Relaxed structures from a DFT study of an O vacancy in amorphous Ga-Zn oxide (Ga:Zn = 1:2)

They can include metastable forms and reference structures, such as a clean host or a free molecule. Learned potentials proposed many of the starting structures, and made any amorphous part.

A periodic cell (Ga24O83Zn48, charge +2), relaxed in r2SCAN:
155
Lattice="12.5407 0 0 0 12.5407 0 0 0 12.5407" pbc="T T T"
Zn 11.174 7.306 0.015
O 8.884 1.367 0.152
Ga 7.306 7.688 0.175
Zn 2.227 11.039 0.159
O 7.028 11.41 0.215
O 6.869 3.215 0.296
O 0.425 10.326 0.406
Zn 0.958 3.92 0.499
Ga 5.59 10.343 0.611
O 9.601 6.514 0.897
O 4.617 1.427 0.965
Ga 10.209 4.779 1.045
O 1.898 5.589 0.985
O 10.049 10.992 0.952
Ga 11.764 11.566 1.014
Zn 6.978 4.901 1.224
Zn 2.758 1.07 1.265
Ga 3.225 6.877 1.338
O 11.917 4.481 1.641
Zn 8.332 11.449 1.569
Zn 12.146 1.715 1.724
O 12.195 7.389 1.653
Zn 0.736 8.923 1.711
O 1.434 2.45 1.854
Ga 8.857 1.96 1.956
O 7.37 7.914 2.036
O 8.915 3.848 2.078
O 2.576 8.38 2.11
O 2.507 11.893 2.205
O 4.748 6.653 2.368
O 5.285 9.97 2.369
Zn 5.409 2.05 2.587
Ga 0.253 5.908 2.56
O 12.323 12.325 2.619
O 10.463 1.499 2.698
Zn 9.209 7.375 2.693
O 7.307 1.488 2.811
O 4.122 3.555 2.809
Ga 5.747 8.238 2.916
O 6.614 4.802 3.078
Ga 2.312 3.38 3.245
Zn 4.14 11.298 3.167
O 7.906 11.249 3.406
Ga 4.859 5.118 3.471
O 0.61 9.757 3.488
O 1.565 5.006 3.568
O 9.981 8.857 3.645
Ga 1.285 11.486 3.607
Ga 8.25 4.489 3.817
O 5.09 0.361 3.891
Ga 6.948 0.138 4.04
O 9.3 5.925 4.007
Zn 2.409 8.89 3.98
Ga 11.196 0.395 4.101
O 12.281 6.72 4.294
Zn 11.786 8.634 4.298
Ga 9.065 10.188 4.453
O 2.891 10.74 4.58
O 5.392 8.361 4.705
O 2.464 2.455 4.849
O 10.31 11.486 4.98
O 4.155 5.432 5.087
O 0.398 12.389 5.056
O 8.17 3.352 5.229
Zn 4.085 1.233 5.334
Zn 1.328 5.973 5.254
Zn 10.702 6.103 5.315
O 10.713 1.447 5.553
O 2.224 7.767 5.555
O 7.411 0.618 5.746
Zn 4.222 7.236 5.735
Zn 1.215 1.365 5.933
Zn 10.071 3.176 5.941
O 5.117 2.744 5.951
Zn 3.476 3.874 5.992
O 11.523 4.459 6
O 8.175 9.799 5.977
Zn 6.263 9.422 6.104
Zn 9.38 0.255 6.243
Ga 6.891 2.434 6.211
O 12.221 9.251 6.199
Zn 11.93 11.152 6.29
Zn 3.397 11.12 6.407
O 2.902 0.495 6.739
O 1.81 4.803 6.823
Ga 1.358 8.675 6.945
O 5.371 11.024 6.884
O 10.027 6.927 6.986
Zn 8.583 8.25 7.153
Ga 0.145 3.984 7.327
O 0.487 2.2 7.506
O 6.725 8.075 7.519
O 3.98 7.073 7.624
O 2.205 10.138 7.601
Zn 6.887 12.178 7.637
O 9.356 3.476 7.715
Zn 11.245 8.319 7.661
O 6.902 1.903 8.029
O 11.355 11.727 8.037
O 8.787 0.12 8.091
Zn 9.95 5.273 8.178
Zn 2.701 5.898 8.207
O 0.484 7.595 8.178
Ga 2.706 0.879 8.547
Zn 11.94 0.959 8.546
Ga 5.482 7.366 8.62
O 9.742 9.336 8.589
Ga 8.757 2.183 8.824
Zn 4.911 10.607 8.752
O 11.829 4.632 8.896
Ga 9.773 11.212 8.859
O 3.527 2.433 9.061
Zn 5.434 2.189 9.204
O 3.677 11.988 9.337
O 1.124 0.297 9.414
Zn 1.925 10.901 9.374
Zn 0.218 6.208 9.502
O 6.715 11.166 9.513
O 5.834 5.899 9.646
O 9.219 6.161 9.718
O 5 8.881 9.653
O 10.509 1.798 9.797
O 2.096 5.353 9.883
Zn 9.609 7.952 10.086
O 7.866 3.232 10.151
Zn 7.595 5.346 10.196
Zn 2.637 3.555 10.412
Zn 11.425 3.496 10.49
Zn 6.728 9.453 10.496
O 9.359 11.656 10.643
O 2.002 9.657 10.82
O 5.731 1.168 10.894
Zn 7.232 12.275 11.024
Zn 0.864 1.109 11.224
Zn 3.823 8.887 11.246
Zn 0.299 8.975 11.156
Zn 4.152 12.503 11.185
O 0.771 3.106 11.283
O 0.146 6.931 11.283
O 10.944 8.834 11.282
Zn 10.276 0.665 11.445
Zn 4.959 5.691 11.37
O 8.268 8.668 11.411
O 4.258 3.857 11.524
Zn 1.891 6.243 11.624
Ga 8.429 2.97 11.847
Zn 9.603 10.104 11.847
O 2.418 0.375 12.02
O 10.077 3.867 11.969
O 3.637 7.052 12.037
Ga 5.293 2.498 12.192
O 6.863 5.966 12.201
O 4.109 10.775 12.171
O 5.825 8.744 12.276
O 11.921 0.627 12.518

A periodic cell (Ga24O83Zn48, charge +2), relaxed in HSE06:
155
Lattice="12.5407 0 0 0 12.5407 0 0 0 12.5407" pbc="T T T"
Zn 11.174 7.339 0.051
Zn 2.222 11.062 0.125
O 8.926 1.422 0.173
Ga 7.304 7.702 0.205
O 7.032 11.407 0.177
O 6.865 3.212 0.332
O 0.426 10.341 0.424
Zn 0.957 3.91 0.524
Ga 5.589 10.356 0.595
O 4.63 1.419 0.9
O 1.901 5.578 0.97
O 9.621 6.528 0.952
O 10.025 11.02 0.969
Ga 11.744 11.569 1.005
Ga 10.226 4.8 1.098
Zn 2.773 1.077 1.249
Zn 6.96 4.907 1.238
Ga 3.209 6.865 1.329
O 12.243 7.398 1.648
Zn 8.296 11.473 1.572
Zn 12.159 1.682 1.731
O 11.93 4.495 1.677
Zn 0.768 8.94 1.721
O 1.44 2.445 1.868
Ga 8.889 1.969 1.981
O 8.924 3.85 2.098
O 7.347 7.911 2.054
O 2.595 8.364 2.126
O 2.494 11.911 2.201
O 4.742 6.605 2.322
O 5.274 9.972 2.351
Zn 5.425 2.026 2.52
Ga 0.264 5.919 2.569
O 12.302 12.316 2.614
O 10.487 1.52 2.734
Zn 9.167 7.375 2.744
O 7.325 1.466 2.781
O 4.124 3.521 2.799
Ga 5.693 8.218 2.859
O 6.61 4.79 3.089
Zn 4.124 11.304 3.154
Ga 2.318 3.379 3.257
Ga 4.851 5.089 3.446
O 7.888 11.258 3.415
O 0.603 9.763 3.489
O 1.585 5.016 3.56
Ga 1.27 11.493 3.594
O 9.922 8.84 3.745
Ga 8.231 4.468 3.84
O 5.082 0.373 3.865
Ga 6.935 0.157 4.033
O 9.265 5.906 4.029
Zn 2.398 8.894 3.987
Ga 11.188 0.392 4.12
O 12.269 6.733 4.279
Zn 11.77 8.655 4.3
Ga 9.022 10.213 4.491
O 5.302 8.265 4.633
O 2.872 10.749 4.561
O 2.482 2.456 4.855
O 10.307 11.477 4.979
O 0.385 12.409 5.043
O 4.175 5.356 5.073
O 8.179 3.316 5.232
Zn 4.106 1.236 5.334
Zn 1.279 5.942 5.26
Zn 10.696 6.095 5.292
O 2.199 7.75 5.545
O 10.675 1.438 5.574
O 7.358 0.606 5.742
Zn 4.153 7.149 5.709
Zn 1.231 1.369 5.935
Zn 10.107 3.201 5.931
O 11.585 4.47 5.946
Zn 3.499 3.84 6.029
Zn 6.188 9.21 6.035
O 8.06 9.857 6.007
O 5.123 2.682 6.104
Zn 9.337 0.271 6.238
O 12.24 9.279 6.197
Ga 6.921 2.403 6.254
Zn 11.917 11.177 6.308
Zn 3.365 11.098 6.396
O 2.906 0.481 6.736
O 1.813 4.793 6.828
O 10.039 6.985 6.932
Ga 1.363 8.675 6.932
O 5.306 10.803 6.852
Zn 8.579 8.282 7.186
Ga 0.139 4.001 7.329
Zn 7.043 11.531 7.388
O 0.453 2.216 7.479
O 6.731 7.979 7.491
O 3.977 7.037 7.601
Zn 11.281 8.319 7.633
O 2.193 10.128 7.61
O 9.456 3.675 7.686
O 8.703 12.247 7.912
O 7.108 2.136 8.087
O 0.508 7.563 8.14
O 11.412 11.72 8.095
Zn 10.003 5.433 8.185
Zn 2.665 5.909 8.202
Ga 2.736 0.878 8.543
Zn 11.93 0.982 8.53
Ga 5.459 7.341 8.605
O 9.794 9.288 8.591
Zn 4.872 10.572 8.767
Ga 9.816 11.152 8.848
Ga 8.77 2.58 8.903
O 11.86 4.665 8.902
Zn 5.505 2.169 9.121
O 3.58 2.416 9.051
O 3.672 11.981 9.333
O 1.137 0.348 9.404
Zn 1.895 10.934 9.361
Zn 0.24 6.235 9.521
O 6.682 11.024 9.513
O 4.954 8.825 9.65
O 5.842 5.931 9.674
O 9.25 6.236 9.742
O 10.419 1.877 9.765
O 2.112 5.358 9.896
Zn 9.642 8.005 10.144
O 7.888 3.45 10.27
Zn 7.613 5.476 10.267
Zn 2.683 3.562 10.394
Zn 11.45 3.542 10.512
Zn 6.676 9.378 10.527
O 9.367 11.669 10.614
O 5.77 1.174 10.84
O 1.978 9.707 10.823
Zn 7.23 12.217 10.924
Zn 0.868 1.125 11.226
Zn 3.786 8.894 11.236
Zn 0.287 9.014 11.198
Zn 4.168 12.517 11.174
O 0.778 3.119 11.291
O 0.146 6.979 11.282
Zn 10.248 0.695 11.418
Zn 4.947 5.706 11.373
O 8.259 8.672 11.45
O 10.935 8.884 11.35
O 4.276 3.862 11.531
Zn 1.875 6.248 11.628
Ga 8.459 3.037 11.927
Zn 9.559 10.145 11.864
O 2.425 0.39 12.005
O 10.12 3.907 12.014
O 3.616 7.067 12.038
Ga 5.328 2.497 12.144
O 6.866 5.989 12.231
O 4.115 10.781 12.154
O 5.812 8.734 12.306
O 11.905 0.623 12.497

A periodic cell (Ga24O83Zn48), relaxed in r2SCAN:
155
Lattice="12.5407 0 0 0 12.5407 0 0 0 12.5407" pbc="T T T"
O 11.748 0.47 0.027
Zn 2.096 11.069 0.099
Zn 11.39 7.221 0.198
O 5.557 8.595 0.282
Zn 1.107 3.937 0.436
Ga 7.267 7.827 0.352
O 6.692 3.181 0.503
O 0.392 10.168 0.495
O 8.763 1.312 0.637
Ga 5.528 10.46 0.573
O 4.532 1.411 0.984
Ga 11.656 11.421 1.036
Zn 2.651 1.07 1.131
Ga 10.145 4.649 1.079
Ga 4.14 7.569 1.054
O 9.917 10.888 1.053
O 9.954 6.47 1.171
Zn 8.304 11.991 1.164
Zn 6.572 5.002 1.256
O 0.39 7.104 1.461
Zn 12.075 1.609 1.657
O 11.875 4.329 1.654
O 1.356 2.378 1.801
O 4.831 6.078 1.777
Zn 1.121 8.839 1.779
O 3.059 8.625 2.051
O 2.431 11.886 2.101
O 7.543 8.18 2.157
Ga 8.913 2.042 2.322
O 8.968 3.892 2.319
O 5.585 10.486 2.401
Zn 5.493 2.134 2.527
Ga 0.088 5.711 2.638
O 12.236 12.171 2.639
O 4.063 3.454 2.805
Zn 9.237 7.316 2.817
O 10.592 1.611 2.931
Zn 4.109 11.554 3.052
O 8.192 11.767 3.131
O 7.312 1.839 3.21
Ga 2.262 3.279 3.164
O 6.519 4.755 3.207
Ga 4.717 5.098 3.336
Ga 6.399 9.075 3.321
O 1.586 4.957 3.416
O 10.163 8.877 3.468
O 0.806 9.607 3.516
Ga 1.251 11.412 3.543
O 5.139 0.449 3.887
Ga 9.136 10.305 3.917
Ga 8.134 4.499 3.965
Zn 2.952 8.978 3.96
Ga 6.994 0.247 4.103
Ga 11.18 0.352 4.181
O 9.1 6.004 4.229
O 12.188 6.596 4.255
Zn 11.885 8.579 4.261
O 5.089 8.538 4.544
O 2.935 10.887 4.487
O 7.556 9.647 4.667
O 2.413 2.443 4.803
O 3.984 5.482 4.942
O 10.345 11.327 4.884
O 0.37 12.335 5.041
Zn 1.495 5.999 5.063
Zn 4.079 1.298 5.261
Zn 10.658 5.901 5.332
O 2.289 7.779 5.414
O 8.132 3.49 5.529
O 10.533 1.277 5.724
Zn 4.284 7.21 5.681
O 7.273 0.635 5.915
Zn 1.231 1.314 5.867
O 5.047 2.831 5.925
Zn 3.412 3.882 5.96
O 11.408 4.272 6.059
Zn 6.327 9.314 6.132
Zn 9.951 3.011 6.241
O 12.252 9.089 6.194
Zn 11.94 10.986 6.197
Ga 6.784 2.47 6.299
Zn 3.411 11.116 6.326
Zn 9.423 12.473 6.366
O 2.942 0.472 6.637
O 1.778 4.835 6.696
Ga 1.446 8.622 6.836
O 5.306 10.813 6.848
O 10.143 6.66 7.071
Ga 0.165 3.982 7.308
O 0.514 2.197 7.397
O 2.226 10.103 7.503
O 8.613 11.227 7.47
Zn 6.843 11.928 7.502
O 4.035 7.229 7.567
Zn 11.428 7.996 7.643
O 6.823 8.098 7.567
Zn 8.604 7.572 7.808
O 11.294 11.659 7.868
Zn 2.593 6.084 7.993
O 0.768 7.374 8.061
O 6.705 2.217 8.16
O 9.511 3.336 8.16
Ga 2.684 0.905 8.426
Zn 11.97 0.874 8.355
Zn 10.08 5.173 8.408
Ga 5.45 7.536 8.683
O 10.005 8.925 8.67
Zn 4.824 10.666 8.743
Ga 9.886 10.793 8.732
O 3.324 2.548 8.831
O 11.981 4.669 8.969
O 1.132 0.222 9.2
Ga 8.194 2.667 9.176
Zn 1.815 10.944 9.211
O 3.623 12.023 9.265
Zn 5.178 2.6 9.385
O 6.593 11.375 9.427
O 8.89 6.357 9.5
Zn 0.556 6.127 9.68
O 2.418 5.408 9.756
O 5.656 6.164 9.825
O 5.078 9.034 9.782
O 11.341 1.567 10.031
Zn 2.413 3.503 10.301
Zn 9.67 7.839 10.368
O 7.436 3.72 10.476
Zn 7.381 5.634 10.548
Zn 6.867 9.809 10.469
O 9.658 11.327 10.469
O 8.469 1.4 10.564
Zn 11.482 3.41 10.553
O 1.836 9.794 10.717
Zn 7.041 0.093 10.819
O 5.445 1.268 10.874
Zn 4.097 5.698 10.863
Zn 0.569 1.034 11.049
Zn 3.962 0.001 11.118
Zn 3.58 8.991 11.063
Zn 10.205 0.532 11.187
O 4.27 3.747 11.156
O 0.794 3.032 11.264
O 0.261 6.981 11.321
Zn 0.235 8.98 11.254
O 8.084 8.738 11.456
O 10.878 8.703 11.554
O 2.204 0.362 11.911
Zn 9.542 10.068 11.926
Ga 8.25 2.78 11.967
O 9.935 3.721 12.014
O 3.315 7.219 11.958
O 4.032 10.774 12.116
Ga 5.157 2.55 12.226
O 7.302 6.094 12.446
O 6.987 11.322 12.376
Zn 1.654 6.172 12.477

A periodic cell (Ga24O83Zn48), relaxed in HSE06:
155
Lattice="12.5407 0 0 0 12.5407 0 0 0 12.5407" pbc="T T T"
O 11.755 0.466 0.029
Zn 2.098 11.07 0.095
Zn 11.386 7.222 0.207
O 5.556 8.598 0.29
Zn 1.129 3.928 0.438
Ga 7.265 7.837 0.355
O 6.695 3.187 0.493
O 0.395 10.172 0.499
O 8.752 1.316 0.648
Ga 5.525 10.459 0.582
O 4.529 1.434 0.979
O 9.922 10.901 1.039
Ga 11.66 11.424 1.037
Zn 2.655 1.063 1.133
Ga 10.15 4.643 1.098
Ga 4.143 7.566 1.051
Zn 6.567 5.007 1.241
O 9.954 6.459 1.178
Zn 8.304 11.992 1.173
O 0.379 7.113 1.469
Zn 12.078 1.604 1.66
O 11.872 4.329 1.674
O 1.364 2.373 1.813
O 4.825 6.074 1.77
Zn 1.124 8.84 1.781
O 3.057 8.607 2.052
O 2.436 11.888 2.113
O 7.533 8.183 2.157
Ga 8.915 2.044 2.327
O 8.977 3.886 2.338
O 5.571 10.476 2.405
Zn 5.493 2.133 2.523
Ga 0.098 5.711 2.632
O 12.237 12.166 2.639
O 4.065 3.454 2.819
Zn 9.229 7.318 2.819
O 10.59 1.596 2.924
Zn 4.111 11.556 3.072
O 8.177 11.763 3.144
O 7.314 1.838 3.206
Ga 2.264 3.286 3.165
O 6.524 4.766 3.196
Ga 4.724 5.097 3.326
Ga 6.397 9.076 3.324
O 1.587 4.957 3.42
O 10.153 8.884 3.47
O 0.803 9.609 3.514
Ga 1.251 11.41 3.54
O 5.142 0.453 3.896
Ga 9.129 10.306 3.925
Ga 8.127 4.503 3.966
Zn 2.945 8.972 3.958
Ga 6.994 0.262 4.111
Ga 11.18 0.351 4.179
O 9.089 6.004 4.231
O 12.181 6.591 4.248
Zn 11.88 8.578 4.251
O 5.097 8.528 4.548
O 2.93 10.877 4.489
O 7.555 9.643 4.666
O 2.415 2.449 4.801
O 4.001 5.479 4.931
O 10.343 11.33 4.877
O 0.371 12.339 5.03
Zn 1.47 5.999 5.066
Zn 4.085 1.314 5.271
Zn 10.651 5.893 5.325
O 2.284 7.774 5.416
O 8.122 3.493 5.527
O 10.527 1.278 5.71
Zn 4.279 7.199 5.676
O 7.268 0.648 5.92
Zn 1.237 1.316 5.863
Zn 3.411 3.893 5.938
O 5.046 2.835 5.952
O 11.4 4.272 6.07
Zn 6.322 9.303 6.126
Zn 9.946 3.007 6.241
O 12.252 9.094 6.187
Zn 11.939 10.991 6.189
Ga 6.784 2.482 6.313
Zn 3.407 11.114 6.328
Zn 9.426 12.468 6.357
O 2.944 0.47 6.638
O 1.767 4.838 6.695
Ga 1.439 8.622 6.829
O 5.308 10.808 6.85
O 10.146 6.66 7.064
Ga 0.161 3.98 7.308
O 0.506 2.197 7.386
O 2.218 10.098 7.495
O 8.615 11.237 7.475
Zn 6.845 11.919 7.498
O 4.038 7.221 7.562
Zn 11.42 8.002 7.625
O 6.82 8.082 7.557
Zn 8.603 7.56 7.804
O 11.287 11.665 7.856
Zn 2.581 6.095 7.984
O 0.765 7.383 8.059
O 6.708 2.242 8.171
O 9.5 3.335 8.158
Ga 2.685 0.889 8.426
Zn 11.979 0.873 8.361
Zn 10.08 5.17 8.399
Ga 5.451 7.529 8.672
O 10.005 8.932 8.662
Zn 4.838 10.666 8.743
Ga 9.889 10.796 8.725
O 3.316 2.524 8.844
O 11.982 4.668 8.969
O 1.137 0.214 9.2
Ga 8.194 2.674 9.187
Zn 1.82 10.934 9.207
O 3.622 12.011 9.262
Zn 5.168 2.597 9.385
O 6.596 11.375 9.432
O 8.895 6.363 9.493
O 2.421 5.411 9.746
Zn 0.56 6.125 9.683
O 5.66 6.165 9.814
O 5.078 9.025 9.773
O 11.345 1.567 10.031
Zn 2.42 3.51 10.297
Zn 9.656 7.86 10.358
O 7.471 3.73 10.491
Zn 7.385 5.641 10.546
Zn 6.847 9.807 10.48
O 9.677 11.323 10.46
O 8.468 1.404 10.57
Zn 11.499 3.404 10.56
O 1.833 9.792 10.717
Zn 7.038 0.096 10.825
O 5.441 1.266 10.876
Zn 4.101 5.697 10.85
Zn 0.574 1.031 11.052
O 4.284 3.745 11.145
Zn 3.58 8.991 11.059
Zn 3.96 12.535 11.113
Zn 10.21 0.528 11.175
O 0.806 3.023 11.262
O 0.258 6.983 11.32
Zn 0.235 8.974 11.263
O 8.08 8.75 11.463
O 10.874 8.694 11.556
O 2.21 0.357 11.914
Zn 9.553 10.069 11.92
Ga 8.263 2.783 11.975
O 9.945 3.715 12.037
O 3.327 7.222 11.955
O 4.037 10.769 12.119
Ga 5.166 2.553 12.219
O 7.298 6.111 12.443
O 6.977 11.325 12.389
Zn 1.656 6.178 12.476

A periodic cell (Ga24O83Zn48), relaxed in r2SCAN:
155
Lattice="12.5407 0 0 0 12.5407 0 0 0 12.5407" pbc="T T T"
O 6.986 11.535 0.031
O 11.831 0.629 0.069
Ga 7.261 7.718 0.22
Zn 10.919 7.46 0.321
O 0.363 10.32 0.376
O 6.821 3.052 0.471
Zn 1.003 3.947 0.51
O 8.906 1.218 0.62
Ga 5.596 10.482 0.565
O 1.807 5.703 0.906
O 4.531 1.432 0.964
Ga 10.153 4.681 1.008
O 9.491 6.42 1.018
O 10.014 10.836 1.014
Ga 11.685 11.551 1.002
Zn 2.656 1.061 1.174
Zn 7.051 4.814 1.248
Ga 3.194 6.902 1.302
Zn 8.407 11.881 1.276
O 11.891 4.52 1.573
Zn 12.108 1.687 1.724
O 12.227 7.431 1.658
Zn 0.783 8.983 1.673
O 1.407 2.467 1.856
O 7.321 7.95 2.072
O 2.597 8.417 2.092
O 8.904 3.91 2.211
O 2.439 11.931 2.176
Ga 8.914 2.038 2.253
O 4.709 6.659 2.33
O 5.278 10.042 2.316
Zn 5.457 2.073 2.514
Ga 0.244 5.896 2.511
O 12.226 12.296 2.636
O 4.135 3.581 2.741
Zn 9.053 7.319 2.821
Ga 5.661 8.284 2.841
O 10.582 1.735 2.966
O 7.309 1.723 3.114
O 6.62 4.855 3.131
Zn 4.083 11.344 3.086
Ga 2.339 3.374 3.206
O 7.996 11.434 3.221
Ga 4.849 5.133 3.44
O 1.587 5.013 3.495
O 9.988 8.835 3.542
O 0.6 9.744 3.484
Ga 1.23 11.501 3.552
O 5.102 0.338 3.83
Ga 8.194 4.486 3.97
Zn 2.434 8.926 3.951
Ga 6.956 0.154 4.051
Ga 11.209 0.44 4.189
O 9.176 5.966 4.186
Zn 11.771 8.567 4.218
Ga 9.058 10.233 4.235
O 12.244 6.637 4.268
O 2.872 10.767 4.533
O 5.277 8.362 4.62
O 2.49 2.47 4.809
O 10.328 11.446 4.904
O 0.407 12.414 5.038
O 4.13 5.407 5.059
Zn 4.103 1.232 5.24
Zn 1.352 5.953 5.197
Zn 10.71 5.99 5.333
O 8.189 3.416 5.457
O 2.23 7.744 5.473
O 10.677 1.367 5.742
Zn 4.2 7.204 5.702
O 8.151 9.677 5.729
O 7.355 0.563 5.807
Zn 1.266 1.374 5.899
O 5.109 2.737 5.903
Zn 3.476 3.859 6.017
Zn 6.261 9.293 5.996
O 11.455 4.393 6.146
O 12.243 9.143 6.145
Ga 6.857 2.367 6.229
Zn 10.037 3.071 6.239
Zn 11.944 11.047 6.165
Zn 9.371 0.115 6.288
Zn 3.413 11.104 6.355
O 2.965 0.485 6.664
O 1.827 4.834 6.791
O 5.349 10.844 6.847
Ga 1.402 8.651 6.878
O 10.023 6.821 6.994
Zn 8.637 8.23 7.041
Ga 0.198 4.022 7.4
O 0.589 2.242 7.456
O 6.774 8.061 7.475
Zn 6.977 11.675 7.535
O 3.994 7.13 7.587
Zn 11.345 8.112 7.593
O 2.246 10.094 7.553
O 11.508 11.637 7.913
O 8.764 12.021 7.924
O 6.838 2.12 8.078
O 9.547 3.369 8.12
O 0.629 7.429 8.06
Zn 2.619 6.033 8.168
Zn 10.029 5.269 8.302
Zn 12.068 0.876 8.397
Ga 2.752 0.91 8.471
O 9.887 9.133 8.514
Ga 5.489 7.436 8.601
Zn 4.876 10.598 8.765
Ga 10.014 10.995 8.792
O 3.442 2.545 8.95
O 11.952 4.755 8.986
Ga 8.304 2.564 9.13
Zn 5.319 2.344 9.203
O 1.227 0.235 9.271
Zn 1.906 10.928 9.293
O 3.727 12.031 9.273
O 6.667 11.147 9.551
O 5.829 6.051 9.706
Zn 0.325 6.33 9.688
O 5.015 8.907 9.671
O 9.257 6.121 9.828
O 2.22 5.455 9.904
O 11.451 1.649 10.056
Zn 9.636 7.916 10.068
Zn 2.615 3.617 10.411
O 7.494 3.606 10.431
Zn 7.566 5.529 10.402
O 8.542 1.298 10.53
Zn 11.519 3.51 10.524
Zn 6.764 9.528 10.582
O 9.997 11.335 10.577
O 1.98 9.719 10.781
Zn 7.103 12.516 10.838
O 5.514 1.289 10.854
Zn 4.025 0.021 11.146
Zn 0.649 1.162 11.079
Zn 0.445 8.639 11.124
Zn 10.314 0.592 11.24
Zn 3.83 8.956 11.244
O 0.884 3.205 11.319
Zn 4.876 5.748 11.348
O 11.058 8.54 11.334
O 8.305 8.624 11.449
O 4.215 3.926 11.561
Zn 1.753 6.492 11.566
O 2.251 0.423 11.921
Ga 8.33 2.655 11.905
Zn 9.748 9.973 11.872
O 9.983 3.662 12.01
O 3.59 7.134 12.022
Ga 5.217 2.554 12.219
O 4.061 10.843 12.159
O 6.773 5.997 12.321
O 5.835 8.831 12.298
Zn 2.095 11.064 12.481

A periodic cell (Ga24O83Zn48), relaxed in HSE06:
155
Lattice="12.5407 0 0 0 12.5407 0 0 0 12.5407" pbc="T T T"
O 6.968 11.54 0.048
O 11.833 0.622 0.076
Ga 7.251 7.736 0.217
Zn 10.937 7.446 0.331
O 0.365 10.327 0.395
O 6.828 3.065 0.463
Zn 1.01 3.944 0.526
O 8.896 1.226 0.63
Ga 5.58 10.485 0.569
O 1.844 5.683 0.893
O 4.529 1.455 0.966
Ga 10.154 4.676 1.022
O 9.511 6.413 1.033
O 10.013 10.85 1.003
Ga 11.685 11.551 1.012
Zn 2.66 1.05 1.178
Zn 7.055 4.821 1.241
Ga 3.197 6.904 1.297
Zn 8.401 11.88 1.28
O 11.892 4.527 1.576
O 12.272 7.419 1.638
Zn 12.113 1.669 1.736
Zn 0.798 8.99 1.681
O 1.408 2.467 1.864
O 7.31 7.955 2.066
O 2.604 8.408 2.098
O 8.911 3.908 2.228
O 2.444 11.966 2.226
Ga 8.914 2.041 2.258
O 4.708 6.663 2.328
O 5.264 10.042 2.315
Zn 5.453 2.071 2.522
Ga 0.232 5.893 2.523
O 12.219 12.29 2.645
O 4.13 3.584 2.754
Zn 9.039 7.322 2.825
Ga 5.654 8.289 2.842
O 10.578 1.722 2.965
O 7.311 1.723 3.113
O 6.615 4.855 3.121
Zn 4.083 11.35 3.108
Ga 2.337 3.377 3.207
O 7.994 11.441 3.234
Ga 4.849 5.138 3.43
O 1.577 5.011 3.491
O 9.99 8.843 3.522
O 0.606 9.748 3.487
Ga 1.229 11.504 3.562
O 5.109 0.344 3.844
Ga 8.179 4.49 3.972
Zn 2.433 8.929 3.954
Ga 6.959 0.166 4.056
Ga 11.201 0.435 4.192
O 9.151 5.97 4.193
Zn 11.769 8.574 4.211
Ga 9.059 10.23 4.226
O 12.227 6.635 4.261
O 2.871 10.759 4.545
O 5.277 8.36 4.618
O 2.493 2.478 4.809
O 10.325 11.439 4.9
O 4.136 5.409 5.048
O 0.402 12.419 5.037
Zn 1.343 5.956 5.189
Zn 4.109 1.248 5.251
Zn 10.695 5.977 5.325
O 8.175 3.424 5.456
O 2.225 7.741 5.475
O 10.652 1.358 5.732
Zn 4.2 7.199 5.7
O 8.157 9.646 5.705
O 7.348 0.577 5.81
Zn 1.277 1.372 5.895
O 5.112 2.743 5.924
Zn 3.477 3.869 6.001
Zn 6.271 9.289 5.994
O 11.446 4.384 6.137
O 12.243 9.148 6.14
Ga 6.856 2.377 6.242
Zn 10.028 3.063 6.237
Zn 11.937 11.054 6.166
Zn 9.352 0.101 6.272
Zn 3.417 11.1 6.361
O 2.972 0.485 6.668
O 1.812 4.835 6.784
Ga 1.394 8.651 6.87
O 5.356 10.839 6.853
O 10.03 6.817 6.987
Zn 8.634 8.215 7.035
O 0.573 2.24 7.438
Ga 0.188 4.015 7.386
O 6.774 8.049 7.47
O 2.245 10.084 7.546
O 4.002 7.116 7.585
Zn 11.342 8.116 7.58
Zn 6.97 11.691 7.561
O 11.518 11.629 7.92
O 8.771 11.988 7.907
O 6.839 2.123 8.086
O 9.531 3.368 8.115
O 0.627 7.443 8.061
Zn 2.611 6.035 8.153
Zn 10.023 5.266 8.299
Zn 12.08 0.872 8.405
Ga 2.764 0.903 8.473
O 9.891 9.126 8.514
Ga 5.492 7.43 8.594
Zn 4.883 10.594 8.767
Ga 10.022 10.984 8.786
O 3.446 2.531 8.956
O 11.951 4.741 8.974
Ga 8.302 2.566 9.137
Zn 5.324 2.361 9.222
O 1.241 0.242 9.273
Zn 1.9 10.928 9.272
O 3.726 12.021 9.272
O 6.659 11.163 9.563
O 5.836 6.051 9.698
Zn 0.331 6.311 9.671
O 5.023 8.9 9.666
O 9.251 6.132 9.812
O 2.22 5.452 9.891
O 11.458 1.645 10.062
Zn 9.629 7.921 10.079
Zn 2.624 3.621 10.408
O 7.503 3.605 10.435
Zn 7.57 5.526 10.399
O 8.544 1.305 10.537
Zn 11.536 3.503 10.525
Zn 6.758 9.537 10.585
O 9.998 11.333 10.564
O 1.964 9.724 10.769
O 5.51 1.294 10.864
Zn 7.099 12.525 10.859
Zn 4.025 0.019 11.143
Zn 0.651 1.169 11.088
Zn 0.437 8.618 11.099
Zn 10.321 0.584 11.233
Zn 3.828 8.958 11.234
O 0.891 3.212 11.327
Zn 4.888 5.754 11.344
O 11.052 8.535 11.347
O 4.235 3.926 11.546
O 8.298 8.635 11.453
Zn 1.775 6.472 11.567
O 2.253 0.422 11.924
Ga 8.339 2.658 11.91
Zn 9.759 9.978 11.867
O 9.981 3.667 12.023
O 3.602 7.142 12.023
Ga 5.225 2.561 12.223
O 4.052 10.839 12.155
O 6.783 6.014 12.32
O 5.835 8.846 12.296
Zn 2.072 11.06 12.418
